Relaxed surfaces of Ti8N5 (P-4m2)

Miller indices refer to the conventional cell with roughly a = 4.2 Å, c = 8.6 Å. A slab's termination, or an adsorbate's site, needn't be the most stable one. Unless it was free, the lattice is the bulk crystal's, which may come from another functional.

A (001) slab (5 N and 8 Ti atoms), relaxed in r2SCAN with the first 7 atoms held:
13
Lattice="4.1811 0 0 0 4.1811 0 0 0 21.3458" pbc="T T F"
N 0 0 6.137
N 2.091 2.091 6.163
Ti 2.091 0 6.255
Ti 0 2.091 6.378
Ti 0 0 8.301
N 0 2.091 8.369
Ti 2.091 2.091 8.43
Ti 0 2.091 10.436
N 2.091 2.091 10.495
Ti 2.091 0 10.639
Ti 2.091 2.091 12.506
Ti 0 0 12.626
N 2.091 0 12.829

A (001) slab (5 N and 8 Ti atoms), relaxed in r2SCAN with the first 6 atoms held:
13
Lattice="4.1811 0 0 0 4.1811 0 0 0 21.3458" pbc="T T F"
N 2.091 0 6.009
Ti 0 0 6.204
Ti 2.091 2.091 6.327
Ti 2.091 0 8.197
N 2.091 2.091 8.323
Ti 0 2.091 8.448
Ti 2.091 2.091 10.408
N 0 2.091 10.499
Ti 0 0 10.552
Ti 0 2.091 12.481
Ti 2.091 0 12.599
N 0 0 12.718
N 2.091 2.091 12.689

A (001) slab with H added as an adsorbate (1 H, 10 N and 16 Ti atoms), relaxed in r2SCAN with the first 14 atoms held:
27
Lattice="4.1811 4.1811 0 -4.1811 4.1811 0 0 0 21.3458" pbc="T T F"
N 0 0 6.137
N 0 4.181 6.137
N -2.091 2.091 6.163
N 2.091 2.091 6.163
Ti -2.091 4.181 6.255
Ti 2.091 4.181 6.255
Ti 0 2.091 6.378
Ti 0 6.272 6.378
Ti 0 0 8.301
Ti 0 4.181 8.301
Ti -2.091 2.091 8.43
N 0 2.091 8.369
Ti 2.091 2.091 8.43
N 0 6.272 8.369
Ti 0 2.091 10.441
Ti 0 6.272 10.425
N -2.085 6.272 10.491
N 2.085 6.272 10.491
Ti -2.091 4.181 10.634
Ti 2.091 4.181 10.634
Ti -2.052 6.272 12.5
Ti 2.052 6.272 12.5
H 0 2.091 12.645
Ti 0 4.186 12.599
Ti 0 8.357 12.599
N -2.091 4.181 12.831
N 2.091 4.181 12.831

A (001) slab with Cl added as an adsorbate (1 Cl, 10 N and 16 Ti atoms), relaxed in r2SCAN with the first 14 atoms held:
27
Lattice="4.1811 4.1811 0 -4.1811 4.1811 0 0 0 21.3458" pbc="T T F"
N 0 0 6.137
N 0 4.181 6.137
N -2.091 2.091 6.163
N 2.091 2.091 6.163
Ti -2.091 4.181 6.255
Ti 2.091 4.181 6.255
Ti 0 2.091 6.378
Ti 0 6.272 6.378
Ti 0 0 8.301
Ti 0 4.181 8.301
Ti -2.091 2.091 8.43
N 0 2.091 8.369
Ti 2.091 2.091 8.43
N 0 6.272 8.369
Ti 0 2.091 10.402
Ti 0 6.271 10.442
N -2.085 2.09 10.51
N 2.084 2.09 10.51
Ti -2.092 4.181 10.644
Ti 2.091 4.181 10.644
Ti -2.032 2.09 12.518
Ti 2.03 2.09 12.518
Ti -0.001 4.239 12.663
Ti -0.001 8.303 12.663
N -2.092 4.181 12.807
N 2.09 4.181 12.807
Cl -0.001 2.09 14.233

A (001) slab with N added as an adsorbate (11 N and 16 Ti atoms), relaxed in r2SCAN with the first 14 atoms held:
27
Lattice="4.1811 4.1811 0 -4.1811 4.1811 0 0 0 21.3458" pbc="T T F"
N 0 0 6.137
N 0 4.181 6.137
N -2.091 2.091 6.163
N 2.091 2.091 6.163
Ti -2.091 4.181 6.255
Ti 2.091 4.181 6.255
Ti 0 2.091 6.378
Ti 0 6.272 6.378
Ti 0 0 8.301
Ti 0 4.181 8.301
Ti -2.091 2.091 8.43
N 0 2.091 8.369
Ti 2.091 2.091 8.43
N 0 6.272 8.369
Ti 0 2.091 10.437
Ti 0 6.271 10.41
N -2.078 6.271 10.516
N 2.077 6.271 10.515
Ti -2.092 4.181 10.596
Ti 2.091 4.181 10.596
Ti -2.035 2.09 12.516
Ti 2.033 2.09 12.516
Ti -0.001 0.087 12.636
Ti -0.001 4.094 12.636
N -0.001 2.09 12.716
N -2.091 4.181 12.772
N 2.09 4.181 12.773

A (001) slab with H added as an adsorbate (1 H, 20 N and 32 Ti atoms), relaxed in r2SCAN with the first 28 atoms held:
53
Lattice="8.3621 0 0 0 8.3621 0 0 0 21.3458" pbc="T T F"
N 0 0 6.137
N 4.181 0 6.137
N 0 4.181 6.137
N 4.181 4.181 6.137
N 2.091 2.091 6.163
N 6.272 2.091 6.163
N 2.091 6.272 6.163
N 6.272 6.272 6.163
Ti 2.091 0 6.255
Ti 6.272 0 6.255
Ti 2.091 4.181 6.255
Ti 6.272 4.181 6.255
Ti 0 2.091 6.378
Ti 4.181 2.091 6.378
Ti 0 6.272 6.378
Ti 4.181 6.272 6.378
Ti 0 0 8.301
Ti 4.181 0 8.301
Ti 0 4.181 8.301
Ti 4.181 4.181 8.301
N 0 2.091 8.369
Ti 2.091 2.091 8.43
N 4.181 2.091 8.369
Ti 6.272 2.091 8.43
N 0 6.272 8.369
Ti 2.091 6.272 8.43
N 4.181 6.272 8.369
Ti 6.272 6.272 8.43
Ti 0 2.091 10.447
Ti 4.181 2.091 10.416
Ti 0 6.272 10.44
Ti 4.181 6.272 10.435
N 2.1 2.091 10.494
N 6.262 2.091 10.494
N 2.092 6.272 10.494
N 6.27 6.272 10.494
Ti 2.097 4.182 10.637
Ti 6.265 4.182 10.637
Ti 2.097 8.361 10.637
Ti 6.265 8.361 10.637
Ti 2.138 2.091 12.501
Ti 6.224 2.091 12.501
Ti 2.089 6.272 12.509
Ti 6.274 6.272 12.509
H 0 2.091 12.629
Ti 0 4.192 12.602
Ti 4.181 4.196 12.631
Ti 4.181 8.347 12.631
Ti 0 8.351 12.602
N 2.102 -0.001 12.832
N 6.261 -0.001 12.832
N 2.102 4.182 12.832
N 6.261 4.182 12.832

A (001) slab with Cl added as an adsorbate (1 Cl, 20 N and 32 Ti atoms), relaxed in r2SCAN with the first 28 atoms held:
53
Lattice="8.3621 0 0 0 8.3621 0 0 0 21.3458" pbc="T T F"
N 0 0 6.137
N 4.181 0 6.137
N 0 4.181 6.137
N 4.181 4.181 6.137
N 2.091 2.091 6.163
N 6.272 2.091 6.163
N 2.091 6.272 6.163
N 6.272 6.272 6.163
Ti 2.091 0 6.255
Ti 6.272 0 6.255
Ti 2.091 4.181 6.255
Ti 6.272 4.181 6.255
Ti 0 2.091 6.378
Ti 4.181 2.091 6.378
Ti 0 6.272 6.378
Ti 4.181 6.272 6.378
Ti 0 0 8.301
Ti 4.181 0 8.301
Ti 0 4.181 8.301
Ti 4.181 4.181 8.301
N 0 2.091 8.369
Ti 2.091 2.091 8.43
N 4.181 2.091 8.369
Ti 6.272 2.091 8.43
N 0 6.272 8.369
Ti 2.091 6.272 8.43
N 4.181 6.272 8.369
Ti 6.272 6.272 8.43
Ti 0 2.091 10.418
Ti 4.181 2.09 10.432
Ti 0 6.271 10.439
Ti 4.181 6.272 10.427
N 2.09 2.091 10.509
N 6.272 2.09 10.509
N 2.093 6.271 10.499
N 6.269 6.271 10.499
Ti 2.08 0.003 10.641
Ti 6.283 0.003 10.64
Ti 2.08 4.178 10.641
Ti 6.282 4.178 10.641
Ti 2.064 2.09 12.525
Ti 6.298 2.09 12.525
Ti 2.087 6.271 12.505
Ti 6.275 6.272 12.505
Ti 4.181 0.026 12.622
Ti 4.181 4.155 12.622
Ti 0 4.183 12.659
Ti 0 8.359 12.658
N 2.116 4.204 12.819
N 6.247 4.203 12.82
N 2.114 8.339 12.819
N 6.247 8.339 12.818
Cl 0 2.09 14.241

A (100) slab (15 N and 24 Ti atoms), relaxed in r2SCAN with the first 19 atoms held:
39
Lattice="4.1811 0 0 0 8.5792 0 0 0 25.1526" pbc="T T F"
N 2.091 2.132 5.97
N 0 8.527 5.968
Ti 0 1.992 6.11
Ti 2.091 0.125 6.225
Ti 2.091 4.153 6.227
Ti 0 6.491 6.193
N 2.091 0.009 8.211
Ti 2.091 2.165 8.199
N 2.091 4.272 8.218
Ti 0 4.383 8.169
N 0 6.448 8.215
Ti 2.091 6.375 8.176
Ti 0 8.485 8.179
N 0 0 10.281
Ti 2.091 0.134 10.281
Ti 0 2.067 10.281
N 2.091 2.135 10.281
Ti 2.091 4.164 10.281
Ti 0 6.512 10.281
Ti 0 4.427 12.326
Ti 2.091 6.385 12.324
N 2.091 0.007 12.371
Ti 2.091 2.208 12.379
N 2.091 4.298 12.371
N 0 6.449 12.371
Ti 0 8.448 12.384
Ti 2.091 4.214 14.444
Ti 2.091 0.124 14.455
Ti 0 2.081 14.486
N 2.091 2.159 14.452
Ti 0 6.504 14.463
N 0 8.578 14.458
Ti 0 4.492 16.438
Ti 2.091 2.204 16.456
Ti 2.091 6.412 16.466
Ti 0 8.455 16.463
N 2.091 4.293 16.647
N 0 6.477 16.647
N 2.091 0.091 16.681

A (100) slab (15 N and 24 Ti atoms), relaxed in r2SCAN with the first 20 atoms held:
39
Lattice="4.1811 0 0 0 8.5792 0 0 0 25.1526" pbc="T T F"
N 2.091 0.084 5.971
N 2.091 4.286 6.008
N 0 6.471 6.007
Ti 2.091 2.195 6.194
Ti 0 4.485 6.218
Ti 2.091 6.406 6.191
Ti 0 8.45 6.187
Ti 2.091 0.121 8.195
Ti 0 2.071 8.166
N 2.091 2.149 8.201
Ti 2.091 4.199 8.203
Ti 0 6.507 8.186
N 0 8.575 8.196
N 2.091 0 10.281
Ti 2.091 2.196 10.281
N 2.091 4.29 10.281
Ti 0 4.415 10.281
N 0 6.444 10.281
Ti 2.091 6.383 10.281
Ti 0 8.445 10.281
Ti 2.091 0.125 12.381
Ti 0 2.059 12.355
N 2.091 2.128 12.355
Ti 2.091 4.149 12.368
Ti 0 6.514 12.378
N 0 8.575 12.365
N 2.091 0.007 14.442
Ti 2.091 2.161 14.445
N 2.091 4.264 14.429
N 0 6.442 14.439
Ti 0 4.375 14.476
Ti 2.091 6.366 14.473
Ti 0 8.483 14.472
Ti 2.091 0.12 16.424
Ti 2.091 4.146 16.42
Ti 0 1.986 16.539
Ti 0 6.485 16.456
N 2.091 2.127 16.676
N 0 8.521 16.683

A (100) slab with H added as an adsorbate (1 H, 30 N and 48 Ti atoms), relaxed in r2SCAN with the first 40 atoms held:
79
Lattice="8.3621 0 0 0 8.5792 0 0 0 25.1526" pbc="T T F"
N 2.091 0.084 5.971
N 6.272 0.084 5.971
N 2.091 4.286 6.008
N 6.272 4.286 6.008
N 0 6.471 6.007
N 4.181 6.471 6.007
Ti 2.091 2.195 6.194
Ti 6.272 2.195 6.194
Ti 0 4.485 6.218
Ti 4.181 4.485 6.218
Ti 2.091 6.406 6.191
Ti 6.272 6.406 6.191
Ti 0 8.45 6.187
Ti 4.181 8.45 6.187
Ti 2.091 0.121 8.195
Ti 6.272 0.121 8.195
Ti 0 2.071 8.166
N 2.091 2.149 8.201
Ti 4.181 2.071 8.166
N 6.272 2.149 8.201
Ti 2.091 4.199 8.203
Ti 6.272 4.199 8.203
Ti 0 6.507 8.186
Ti 4.181 6.507 8.186
N 0 8.575 8.196
N 4.181 8.575 8.196
N 2.091 0 10.281
N 6.272 0 10.281
Ti 2.091 2.196 10.281
Ti 6.272 2.196 10.281
N 2.091 4.29 10.281
N 6.272 4.29 10.281
Ti 0 4.415 10.281
Ti 4.181 4.415 10.281
N 0 6.444 10.281
Ti 2.091 6.383 10.281
N 4.181 6.444 10.281
Ti 6.272 6.383 10.281
Ti 0 8.445 10.281
Ti 4.181 8.445 10.281
Ti 2.088 0.123 12.377
Ti 6.273 0.12 12.384
Ti 0 2.059 12.355
N 2.092 2.129 12.355
Ti 4.183 2.06 12.352
N 6.273 2.125 12.356
Ti 2.09 4.153 12.37
Ti 6.268 4.151 12.369
Ti 4.176 6.515 12.38
Ti 8.361 6.508 12.38
N 0 8.573 12.366
N 4.18 8.574 12.364
N 2.091 0.012 14.437
Ti 2.082 2.172 14.447
Ti 6.26 2.16 14.447
N 2.099 4.261 14.448
N 6.274 4.266 14.431
N 4.178 6.444 14.444
N 6.276 0.001 14.453
Ti 0.008 4.382 14.457
Ti 4.176 4.38 14.489
Ti 2.088 6.366 14.461
Ti 6.271 6.361 14.475
N 8.359 6.44 14.467
Ti 4.183 8.485 14.471
Ti 8.36 8.464 14.469
Ti 2.088 0.14 16.41
Ti 6.264 0.12 16.433
Ti 6.262 4.141 16.412
Ti 4.173 6.497 16.45
Ti 4.172 1.999 16.549
Ti 8.358 1.982 16.515
Ti 1.988 4.186 16.473
Ti 0.121 6.455 16.517
N 2.074 2.145 16.67
N 6.265 2.127 16.678
N 0.008 8.516 16.667
N 4.17 8.53 16.685
H 1.142 5.374 17.69

A (100) slab with H added as an adsorbate (1 H, 30 N and 48 Ti atoms), relaxed in r2SCAN with the first 40 atoms held:
79
Lattice="8.3621 0 0 0 8.5792 0 0 0 25.1526" pbc="T T F"
N 2.091 0.084 5.971
N 6.272 0.084 5.971
N 2.091 4.286 6.008
N 6.272 4.286 6.008
N 0 6.471 6.007
N 4.181 6.471 6.007
Ti 2.091 2.195 6.194
Ti 6.272 2.195 6.194
Ti 0 4.485 6.218
Ti 4.181 4.485 6.218
Ti 2.091 6.406 6.191
Ti 6.272 6.406 6.191
Ti 0 8.45 6.187
Ti 4.181 8.45 6.187
Ti 2.091 0.121 8.195
Ti 6.272 0.121 8.195
Ti 0 2.071 8.166
N 2.091 2.149 8.201
Ti 4.181 2.071 8.166
N 6.272 2.149 8.201
Ti 2.091 4.199 8.203
Ti 6.272 4.199 8.203
Ti 0 6.507 8.186
Ti 4.181 6.507 8.186
N 0 8.575 8.196
N 4.181 8.575 8.196
N 2.091 0 10.281
N 6.272 0 10.281
Ti 2.091 2.196 10.281
Ti 6.272 2.196 10.281
N 2.091 4.29 10.281
N 6.272 4.29 10.281
Ti 0 4.415 10.281
Ti 4.181 4.415 10.281
N 0 6.444 10.281
Ti 2.091 6.383 10.281
N 4.181 6.444 10.281
Ti 6.272 6.383 10.281
Ti 0 8.445 10.281
Ti 4.181 8.445 10.281
Ti 2.09 0.124 12.377
Ti 6.272 0.124 12.377
Ti 0 2.06 12.362
N 2.091 2.127 12.357
Ti 4.181 2.057 12.353
N 6.271 2.127 12.357
Ti 2.09 4.148 12.365
Ti 6.272 4.148 12.365
Ti 0 6.512 12.377
Ti 4.181 6.515 12.374
N 0 8.575 12.365
N 4.181 8.573 12.364
N 2.089 0.005 14.446
N 6.273 0.005 14.446
Ti 2.099 2.159 14.447
Ti 6.263 2.159 14.447
N 2.092 4.266 14.427
N 6.27 4.266 14.427
N 0 6.441 14.444
N 4.181 6.444 14.439
Ti 0 4.37 14.458
Ti 4.181 4.382 14.466
Ti 2.093 6.372 14.461
Ti 6.269 6.372 14.461
Ti 0 8.485 14.473
Ti 4.181 8.482 14.472
Ti 2.085 0.121 16.431
Ti 6.277 0.121 16.431
Ti 2.105 4.157 16.428
Ti 6.258 4.157 16.428
Ti 0 1.986 16.536
Ti 4.181 1.984 16.545
H 0 4.304 16.499
Ti 0 6.474 16.466
Ti 4.181 6.48 16.458
N 2.092 2.125 16.678
N 6.27 2.125 16.678
N 0 8.517 16.689
N 4.181 8.517 16.685

A (100) slab with H added as an adsorbate (1 H, 30 N and 48 Ti atoms), relaxed in r2SCAN with the first 38 atoms held:
79
Lattice="8.3621 0 0 0 8.5792 0 0 0 25.1526" pbc="T T F"
N 2.091 2.132 5.97
N 6.272 2.132 5.97
N 0 8.527 5.968
N 4.181 8.527 5.968
Ti 0 1.992 6.11
Ti 4.181 1.992 6.11
Ti 2.091 0.125 6.225
Ti 6.272 0.125 6.225
Ti 2.091 4.153 6.227
Ti 6.272 4.153 6.227
Ti 0 6.491 6.193
Ti 4.181 6.491 6.193
N 2.091 0.009 8.211
N 6.272 0.009 8.211
Ti 2.091 2.165 8.199
Ti 6.272 2.165 8.199
N 2.091 4.272 8.218
N 6.272 4.272 8.218
Ti 0 4.383 8.169
Ti 4.181 4.383 8.169
N 0 6.448 8.215
Ti 2.091 6.375 8.176
N 4.181 6.448 8.215
Ti 6.272 6.375 8.176
Ti 0 8.485 8.179
Ti 4.181 8.485 8.179
N 0 0 10.281
N 4.181 0 10.281
Ti 2.091 0.134 10.281
Ti 6.272 0.134 10.281
Ti 0 2.067 10.281
N 2.091 2.135 10.281
Ti 4.181 2.067 10.281
N 6.272 2.135 10.281
Ti 2.091 4.164 10.281
Ti 6.272 4.164 10.281
Ti 0 6.512 10.281
Ti 4.181 6.512 10.281
Ti 0 4.422 12.332
Ti 4.181 4.427 12.321
Ti 2.091 6.383 12.322
Ti 6.271 6.383 12.322
N 2.091 0.008 12.369
N 6.271 0.008 12.369
Ti 2.093 2.208 12.38
Ti 6.269 2.208 12.38
N 2.092 4.296 12.37
N 6.271 4.296 12.37
N 0 6.447 12.368
N 4.181 6.449 12.369
Ti 0 8.447 12.385
Ti 4.181 8.444 12.382
Ti 2.093 0.121 14.448
Ti 6.269 0.121 14.448
N 2.095 2.159 14.447
N 6.267 2.159 14.447
Ti 2.105 4.221 14.442
Ti 6.257 4.221 14.442
Ti 0 2.092 14.473
Ti 4.181 2.08 14.479
Ti 0 6.497 14.459
Ti 4.181 6.498 14.464
N 0 8.576 14.455
N 4.181 8.575 14.454
Ti 0 4.496 16.419
Ti 4.181 4.495 16.446
Ti 0 8.447 16.449
H 0 2.135 16.461
Ti 2.115 2.204 16.452
Ti 6.247 2.204 16.452
Ti 2.091 6.412 16.474
Ti 6.271 6.412 16.474
Ti 4.181 8.459 16.458
N 2.095 4.297 16.645
N 6.267 4.297 16.645
N 0 6.476 16.647
N 2.092 0.089 16.682
N 6.27 0.089 16.682
N 4.181 6.48 16.653

A (100) slab with Cl added as an adsorbate (1 Cl, 30 N and 48 Ti atoms), relaxed in r2SCAN with the first 40 atoms held:
79
Lattice="8.3621 0 0 0 8.5792 0 0 0 25.1526" pbc="T T F"
N 2.091 0.084 5.971
N 6.272 0.084 5.971
N 2.091 4.286 6.008
N 6.272 4.286 6.008
N 0 6.471 6.007
N 4.181 6.471 6.007
Ti 2.091 2.195 6.194
Ti 6.272 2.195 6.194
Ti 0 4.485 6.218
Ti 4.181 4.485 6.218
Ti 2.091 6.406 6.191
Ti 6.272 6.406 6.191
Ti 0 8.45 6.187
Ti 4.181 8.45 6.187
Ti 2.091 0.121 8.195
Ti 6.272 0.121 8.195
Ti 0 2.071 8.166
N 2.091 2.149 8.201
Ti 4.181 2.071 8.166
N 6.272 2.149 8.201
Ti 2.091 4.199 8.203
Ti 6.272 4.199 8.203
Ti 0 6.507 8.186
Ti 4.181 6.507 8.186
N 0 8.575 8.196
N 4.181 8.575 8.196
N 2.091 0 10.281
N 6.272 0 10.281
Ti 2.091 2.196 10.281
Ti 6.272 2.196 10.281
N 2.091 4.29 10.281
N 6.272 4.29 10.281
Ti 0 4.415 10.281
Ti 4.181 4.415 10.281
N 0 6.444 10.281
Ti 2.091 6.383 10.281
N 4.181 6.444 10.281
Ti 6.272 6.383 10.281
Ti 0 8.445 10.281
Ti 4.181 8.445 10.281
Ti 0 2.055 12.347
N 4.181 -0.001 12.366
Ti 2.09 0.125 12.38
Ti 6.272 0.125 12.38
N 2.091 2.13 12.356
Ti 4.181 2.062 12.366
N 6.271 2.13 12.356
Ti 2.092 4.154 12.365
Ti 6.27 4.154 12.365
Ti 0 6.515 12.375
Ti 4.181 6.515 12.386
N 0 8.574 12.361
N 2.083 0.018 14.449
N 6.279 0.018 14.449
Ti 2.032 2.174 14.447
Ti 6.33 2.174 14.447
N 2.09 4.26 14.443
N 6.272 4.26 14.443
Ti 0 4.413 14.408
Ti 4.181 4.377 14.481
Ti 2.087 6.365 14.481
N 4.181 6.441 14.454
Ti 6.275 6.365 14.481
N 0 6.457 14.462
Ti 0 8.477 14.472
Ti 4.181 8.488 14.47
Ti 2.089 0.128 16.42
Ti 6.273 0.128 16.42
Ti 1.988 4.159 16.434
Ti 6.374 4.159 16.434
Ti 4.181 2.014 16.498
Ti 0 6.474 16.497
Ti 4.181 6.492 16.456
Ti 0 1.986 16.664
N 2.095 2.12 16.66
N 6.267 2.12 16.66
N 0 8.53 16.697
N 4.181 8.536 16.67
Cl 0 4.386 18.133

A (100) slab with Cl added as an adsorbate (1 Cl, 30 N and 48 Ti atoms), relaxed in r2SCAN with the first 40 atoms held:
79
Lattice="8.3621 0 0 0 8.5792 0 0 0 25.1526" pbc="T T F"
N 2.091 0.084 5.971
N 6.272 0.084 5.971
N 2.091 4.286 6.008
N 6.272 4.286 6.008
N 0 6.471 6.007
N 4.181 6.471 6.007
Ti 2.091 2.195 6.194
Ti 6.272 2.195 6.194
Ti 0 4.485 6.218
Ti 4.181 4.485 6.218
Ti 2.091 6.406 6.191
Ti 6.272 6.406 6.191
Ti 0 8.45 6.187
Ti 4.181 8.45 6.187
Ti 2.091 0.121 8.195
Ti 6.272 0.121 8.195
Ti 0 2.071 8.166
N 2.091 2.149 8.201
Ti 4.181 2.071 8.166
N 6.272 2.149 8.201
Ti 2.091 4.199 8.203
Ti 6.272 4.199 8.203
Ti 0 6.507 8.186
Ti 4.181 6.507 8.186
N 0 8.575 8.196
N 4.181 8.575 8.196
N 2.091 0 10.281
N 6.272 0 10.281
Ti 2.091 2.196 10.281
Ti 6.272 2.196 10.281
N 2.091 4.29 10.281
N 6.272 4.29 10.281
Ti 0 4.415 10.281
Ti 4.181 4.415 10.281
N 0 6.444 10.281
Ti 2.091 6.383 10.281
N 4.181 6.444 10.281
Ti 6.272 6.383 10.281
Ti 0 8.445 10.281
Ti 4.181 8.445 10.281
Ti 2.089 0.121 12.375
Ti 6.27 0.12 12.384
N 2.09 2.128 12.351
Ti 4.182 2.058 12.353
N 6.27 2.127 12.358
Ti 8.358 2.06 12.358
Ti 2.09 4.151 12.366
Ti 6.269 4.153 12.375
Ti 4.187 6.51 12.38
Ti 8.352 6.51 12.38
N 4.181 8.572 12.367
N 8.359 8.573 12.367
N 2.088 0.013 14.43
Ti 2.095 2.166 14.438
Ti 6.26 2.163 14.448
N 2.088 4.263 14.427
N 6.268 4.274 14.442
Ti 2.087 6.369 14.435
Ti 0.006 4.381 14.487
Ti 4.168 4.384 14.488
N 0 6.441 14.464
N 4.173 6.443 14.466
Ti 6.268 6.362 14.502
Ti 4.182 8.471 14.474
Ti 8.354 8.473 14.472
N 6.267 8.574 14.465
Ti 2.087 0.143 16.403
Ti 6.266 0.118 16.444
Ti 2.086 4.149 16.443
Ti 6.264 4.136 16.422
Ti 0.004 1.994 16.508
Ti 4.166 1.991 16.526
Ti 0.145 6.494 16.498
Ti 4.028 6.491 16.501
N 2.086 2.138 16.672
N 6.266 2.125 16.676
N 0.009 8.532 16.668
N 4.163 8.533 16.675
Cl 2.079 5.93 18.196

A (001) slab with N added as an adsorbate (21 N and 32 Ti atoms), relaxed in r2SCAN with the first 28 atoms held:
53
Lattice="8.3621 0 0 0 8.3621 0 0 0 21.3458" pbc="T T F"
N 0 0 6.137
N 4.181 0 6.137
N 0 4.181 6.137
N 4.181 4.181 6.137
N 2.091 2.091 6.163
N 6.272 2.091 6.163
N 2.091 6.272 6.163
N 6.272 6.272 6.163
Ti 2.091 0 6.255
Ti 6.272 0 6.255
Ti 2.091 4.181 6.255
Ti 6.272 4.181 6.255
Ti 0 2.091 6.378
Ti 4.181 2.091 6.378
Ti 0 6.272 6.378
Ti 4.181 6.272 6.378
Ti 0 0 8.301
Ti 4.181 0 8.301
Ti 0 4.181 8.301
Ti 4.181 4.181 8.301
N 0 2.091 8.369
Ti 2.091 2.091 8.43
N 4.181 2.091 8.369
Ti 6.272 2.091 8.43
N 0 6.272 8.369
Ti 2.091 6.272 8.43
N 4.181 6.272 8.369
Ti 6.272 6.272 8.43
Ti 0 2.091 10.446
Ti 4.181 2.09 10.435
Ti 0 6.27 10.422
Ti 4.181 6.272 10.421
N 2.095 2.09 10.508
N 6.267 2.09 10.508
N 2.088 6.271 10.502
N 6.274 6.271 10.502
Ti 2.113 4.186 10.621
Ti 6.249 4.186 10.621
Ti 2.112 8.356 10.621
Ti 6.25 8.356 10.621
Ti 2.039 2.089 12.523
Ti 6.323 2.089 12.523
Ti 2.084 6.271 12.506
Ti 6.278 6.271 12.506
Ti 4.181 0.017 12.644
Ti 0 0.091 12.621
Ti 0 4.087 12.622
Ti 4.181 4.161 12.644
N 0 2.089 12.715
N 2.118 4.192 12.807
N 6.244 4.192 12.807
N 2.118 8.349 12.807
N 6.245 8.349 12.807

A (100) slab with N added as an adsorbate (31 N and 48 Ti atoms), relaxed in r2SCAN with the first 40 atoms held:
79
Lattice="8.3621 0 0 0 8.5792 0 0 0 25.1526" pbc="T T F"
N 2.091 0.084 5.971
N 6.272 0.084 5.971
N 2.091 4.286 6.008
N 6.272 4.286 6.008
N 0 6.471 6.007
N 4.181 6.471 6.007
Ti 2.091 2.195 6.194
Ti 6.272 2.195 6.194
Ti 0 4.485 6.218
Ti 4.181 4.485 6.218
Ti 2.091 6.406 6.191
Ti 6.272 6.406 6.191
Ti 0 8.45 6.187
Ti 4.181 8.45 6.187
Ti 2.091 0.121 8.195
Ti 6.272 0.121 8.195
Ti 0 2.071 8.166
N 2.091 2.149 8.201
Ti 4.181 2.071 8.166
N 6.272 2.149 8.201
Ti 2.091 4.199 8.203
Ti 6.272 4.199 8.203
Ti 0 6.507 8.186
Ti 4.181 6.507 8.186
N 0 8.575 8.196
N 4.181 8.575 8.196
N 2.091 0 10.281
N 6.272 0 10.281
Ti 2.091 2.196 10.281
Ti 6.272 2.196 10.281
N 2.091 4.29 10.281
N 6.272 4.29 10.281
Ti 0 4.415 10.281
Ti 4.181 4.415 10.281
N 0 6.444 10.281
Ti 2.091 6.383 10.281
N 4.181 6.444 10.281
Ti 6.272 6.383 10.281
Ti 0 8.445 10.281
Ti 4.181 8.445 10.281
Ti 4.181 2.062 12.346
Ti 2.085 0.126 12.374
Ti 6.277 0.126 12.375
Ti 0 2.061 12.372
N 2.092 2.132 12.354
N 6.27 2.132 12.354
Ti 2.083 4.159 12.368
Ti 6.279 4.159 12.368
Ti 0 6.506 12.379
Ti 4.181 6.517 12.381
N 0 8.576 12.361
N 4.181 8.577 12.367
N 2.092 0.012 14.448
N 6.27 0.012 14.448
Ti 2.112 2.167 14.435
Ti 6.251 2.167 14.435
N 2.101 4.272 14.434
N 6.261 4.272 14.434
N 0 6.43 14.444
Ti 0 4.368 14.502
Ti 4.181 4.384 14.479
Ti 2.104 6.39 14.463
N 4.181 6.442 14.459
Ti 6.259 6.39 14.463
Ti 0 8.483 14.468
Ti 4.181 8.477 14.477
Ti 2.062 0.135 16.426
Ti 6.3 0.135 16.426
Ti 1.999 4.13 16.432
Ti 6.364 4.129 16.432
Ti 0 2.11 16.504
Ti 0 6.461 16.457
Ti 4.181 6.511 16.482
Ti 4.181 1.989 16.551
N 2.115 2.135 16.652
N 6.248 2.135 16.652
N 0 4.296 16.661
N 0 8.535 16.682
N 4.181 8.535 16.686

A (100) slab with N added as an adsorbate (31 N and 48 Ti atoms), relaxed in r2SCAN with the first 38 atoms held:
79
Lattice="8.3621 0 0 0 8.5792 0 0 0 25.1526" pbc="T T F"
N 2.091 2.132 5.97
N 6.272 2.132 5.97
N 0 8.527 5.968
N 4.181 8.527 5.968
Ti 0 1.992 6.11
Ti 4.181 1.992 6.11
Ti 2.091 0.125 6.225
Ti 6.272 0.125 6.225
Ti 2.091 4.153 6.227
Ti 6.272 4.153 6.227
Ti 0 6.491 6.193
Ti 4.181 6.491 6.193
N 2.091 0.009 8.211
N 6.272 0.009 8.211
Ti 2.091 2.165 8.199
Ti 6.272 2.165 8.199
N 2.091 4.272 8.218
N 6.272 4.272 8.218
Ti 0 4.383 8.169
Ti 4.181 4.383 8.169
N 0 6.448 8.215
Ti 2.091 6.375 8.176
N 4.181 6.448 8.215
Ti 6.272 6.375 8.176
Ti 0 8.485 8.179
Ti 4.181 8.485 8.179
N 0 0 10.281
N 4.181 0 10.281
Ti 2.091 0.134 10.281
Ti 6.272 0.134 10.281
Ti 0 2.067 10.281
N 2.091 2.135 10.281
Ti 4.181 2.067 10.281
N 6.272 2.135 10.281
Ti 2.091 4.164 10.281
Ti 6.272 4.164 10.281
Ti 0 6.512 10.281
Ti 4.181 6.512 10.281
Ti 0 4.428 12.346
Ti 4.181 4.426 12.322
Ti 2.089 6.385 12.327
Ti 6.273 6.385 12.33
N 2.089 0.01 12.372
N 6.274 0.009 12.372
Ti 2.085 2.203 12.379
Ti 6.277 2.203 12.379
N 2.089 4.293 12.371
N 6.273 4.294 12.371
N 4.181 6.449 12.368
N 0 6.451 12.372
Ti 4.181 8.448 12.384
Ti 0 8.45 12.389
Ti 2.108 0.111 14.449
Ti 6.254 0.112 14.449
Ti 2.124 4.215 14.44
Ti 6.237 4.213 14.439
N 0 0.006 14.476
N 4.181 0.001 14.469
Ti 0 2.082 14.524
Ti 4.181 2.083 14.5
N 2.091 2.152 14.469
N 6.271 2.152 14.468
Ti 0.003 6.507 14.467
Ti 4.178 6.496 14.46
Ti 0 4.396 16.43
Ti 1.982 2.196 16.479
Ti 6.38 2.196 16.479
Ti 4.181 4.469 16.458
Ti 2.064 6.395 16.458
Ti 6.298 6.394 16.452
Ti 4.181 8.426 16.474
Ti 0 8.512 16.476
N 0 2.158 16.616
N 2.116 4.278 16.641
N 6.246 4.279 16.639
N 4.181 6.457 16.63
N 2.109 0.048 16.664
N 6.253 0.048 16.661
N 0 6.448 16.656
